Relaxed structures: I41/amd Sn(100) on Pnma CoB(210)

5 cells of Sn(100) on 3 of CoB(210), with [01-2] along [1-21]; the film is strained by +3.4% and −3.8% in the plane and +0.9% along its normal. The learned potential PET-MAD placed the film on the substrate, for up to three pairs of terminations. DFT then relaxed up to 6 Å on each side of the interface, with the rest of the substrate held and the rest of the film rigid, and the same atoms of each slab alone.

The interface (B72Co72Sn40), relaxed in r2SCAN+rVV10:
184
Lattice="3.88 7.941 0 -7.7599 7.941 0 0 0 34.56" pbc="T T F"
B -6.347 10.376 6.55
B -2.467 10.376 6.55
B 1.413 10.376 6.55
B -3.355 6.405 6.551
B 0.525 6.405 6.551
B -3.355 14.346 6.551
Co -3.357 4.349 6.766
Co 0.523 4.349 6.766
Co -6.344 8.319 6.768
Co -2.464 8.319 6.768
Co 1.416 8.319 6.768
Co -3.357 12.29 6.766
B -1.438 3.846 7.029
B -4.383 7.817 7.029
B -0.503 7.817 7.029
B 3.377 7.817 7.029
B -5.318 11.787 7.029
B -1.438 11.787 7.029
Co -0.497 1.994 7.085
Co -5.322 5.965 7.084
Co -1.442 5.965 7.084
Co 2.438 5.965 7.084
Co -4.377 9.934 7.085
Co -0.497 9.934 7.085
B -2.41 4.734 8.439
B 1.47 4.734 8.439
B -7.291 8.705 8.441
B -3.411 8.705 8.441
B 0.469 8.705 8.441
B -2.41 12.675 8.439
Co -2.43 2.655 8.606
Co -3.39 6.626 8.606
Co 0.49 6.626 8.606
Co -6.31 10.596 8.606
Co -2.43 10.596 8.606
Co -3.39 14.567 8.606
Co -0.5 4.254 9.032
Co -5.32 8.225 9.032
Co -1.44 8.225 9.032
Co 2.44 8.225 9.032
Co -4.38 12.195 9.032
Co -0.5 12.195 9.032
B -0.487 2.159 9.132
B -5.334 6.129 9.131
B -1.454 6.129 9.131
B 2.426 6.129 9.131
B -4.367 10.1 9.132
B -0.487 10.1 9.132
B 0.481 3.077 10.397
B -6.301 7.047 10.397
B -2.421 7.047 10.397
B 1.459 7.047 10.397
B -3.399 11.018 10.397
B 0.481 11.018 10.397
Co -2.426 4.943 10.534
Co 1.454 4.943 10.534
Co -7.272 8.914 10.535
Co -3.393 8.914 10.535
Co 0.487 8.914 10.535
Co -2.426 12.884 10.534
Co -1.446 2.596 10.952
Co -4.374 6.566 10.952
Co -0.494 6.566 10.952
Co -5.326 10.537 10.952
Co -1.446 10.537 10.952
Co -4.374 14.507 10.952
B -0.487 4.449 11.109
B -5.333 8.419 11.109
B -1.453 8.419 11.109
B 2.427 8.419 11.109
B -4.367 12.389 11.109
B -0.487 12.389 11.109
B -3.393 5.4 12.341
B 0.487 5.4 12.341
B -6.307 9.37 12.341
B -2.427 9.37 12.341
B 1.453 9.37 12.341
B -3.393 13.341 12.341
Co 0.494 3.282 12.499
Co -6.314 7.252 12.499
Co -2.434 7.252 12.499
Co 1.446 7.252 12.499
Co -3.386 11.223 12.499
Co 0.494 11.223 12.499
Co -0.499 0.956 12.902
Co -1.446 4.926 12.912
Co -4.372 8.894 12.902
Co -0.494 8.901 12.9
Co -5.323 12.873 12.909
Co -1.449 12.872 12.911
B -1.457 2.81 13.062
B -4.362 6.776 13.06
B -0.484 6.777 13.056
B -5.338 10.75 13.054
B -1.458 10.753 13.054
B -4.36 14.716 13.058
B -2.433 3.755 14.307
B 1.452 3.758 14.296
B -7.276 7.72 14.291
B -3.385 7.715 14.301
B 0.489 7.726 14.278
B -2.438 11.7 14.293
Co -6.326 9.572 14.439
Co -3.388 5.604 14.467
Co 0.499 5.606 14.463
Co -2.431 9.58 14.452
Co 1.443 9.581 14.464
Co -3.393 13.547 14.487
Co -5.32 7.241 14.845
Co -1.436 7.239 14.848
Co 2.433 7.24 14.836
Co -4.386 11.209 14.842
Co -0.512 11.216 14.85
Co -0.498 3.282 14.855
B -0.489 1.169 15.021
B -1.459 5.139 15.038
B 2.435 5.135 15.046
B -4.345 9.099 15.007
B -0.481 9.103 15.015
B -1.463 13.073 15.044
B 0.495 2.091 16.295
B -2.442 6.051 16.325
B 1.46 6.072 16.303
B -3.377 10.003 16.316
B 0.491 10.042 16.296
B -2.433 13.996 16.322
Co -2.439 3.943 16.419
Co 1.451 3.942 16.428
Co -7.277 7.905 16.404
Co -3.386 7.898 16.421
Co 0.506 7.905 16.405
Co -2.45 11.866 16.441
Co -5.325 9.555 16.716
Co -1.435 1.634 16.817
Co -4.392 5.577 16.833
Co -0.5 5.588 16.822
Co -1.428 9.524 16.801
B -0.507 3.494 16.918
B -1.421 7.429 16.901
B -5.335 7.466 16.887
B 2.445 7.471 16.865
B -4.397 11.371 16.893
B -0.526 11.401 16.899
Co -4.389 13.524 16.939
Sn 1.531 5.153 18.817
Sn 0.665 8.839 18.785
Sn -2.933 12.168 18.978
Sn -3.664 15.255 18.982
Sn -3.56 4.032 19.119
Sn -2.377 8.852 19.114
Sn -0.532 2.39 19.201
Sn -1.339 5.963 19.243
Sn -4.578 6.882 19.179
Sn -5.274 10.139 19.206
Sn 1.762 4.869 22.142
Sn 0.927 8.178 22.107
Sn -2.223 9.329 22.145
Sn -3.821 15.584 22.126
Sn -0.705 2.925 22.166
Sn -1.319 6.115 22.201
Sn -4.408 6.483 22.184
Sn -5.33 9.627 22.173
Sn 0.131 11.297 22.192
Sn -2.95 12.459 22.157
Sn -0.603 2.509 25.169
Sn 1.686 5.311 25.168
Sn -1.379 5.685 25.169
Sn -4.522 6.899 25.168
Sn 0.91 8.487 25.168
Sn -2.155 8.861 25.169
Sn -5.298 10.075 25.168
Sn 0.134 11.664 25.168
Sn -2.931 12.038 25.169
Sn -3.707 15.214 25.169
Sn -0.624 2.864 28.126
Sn 1.722 4.962 28.125
Sn -1.4 6.04 28.126
Sn -4.486 6.55 28.125
Sn 0.946 8.138 28.125
Sn -2.176 9.216 28.126
Sn -5.262 9.726 28.125
Sn 0.17 11.315 28.125
Sn -2.952 12.393 28.126
Sn -3.728 15.569 28.126

The strained slab of I41/amd Sn(100) alone (Sn40), relaxed in r2SCAN+rVV10:
40
Lattice="3.88 7.941 0 -7.7599 7.941 0 0 0 22.4" pbc="T T F"
Sn -0.667 2.714 6.695
Sn 1.68 5.191 6.695
Sn -1.443 5.89 6.696
Sn -4.528 6.78 6.696
Sn 0.904 8.367 6.696
Sn -2.219 9.067 6.696
Sn -5.304 9.956 6.696
Sn 0.128 11.544 6.696
Sn -2.995 12.243 6.695
Sn -3.771 15.419 6.695
Sn -0.644 2.809 9.674
Sn 1.659 5.097 9.675
Sn -1.42 5.985 9.674
Sn -4.549 6.685 9.675
Sn 0.883 8.274 9.675
Sn -2.196 9.162 9.674
Sn -5.324 9.862 9.675
Sn 0.107 11.45 9.675
Sn -2.972 12.338 9.674
Sn -3.747 15.514 9.674
Sn -0.637 2.551 12.679
Sn 1.652 5.353 12.678
Sn -1.413 5.727 12.679
Sn -4.556 6.941 12.678
Sn 0.876 8.529 12.678
Sn -2.189 8.904 12.679
Sn -5.332 10.118 12.678
Sn 0.1 11.706 12.678
Sn -2.965 12.08 12.679
Sn -3.741 15.256 12.679
Sn -0.658 2.906 15.636
Sn 1.688 5.004 15.635
Sn -1.433 6.082 15.636
Sn -4.52 6.592 15.635
Sn 0.912 8.18 15.635
Sn -2.209 9.259 15.636
Sn -5.296 9.768 15.635
Sn 0.136 11.357 15.635
Sn -2.985 12.435 15.636
Sn -3.761 15.611 15.636
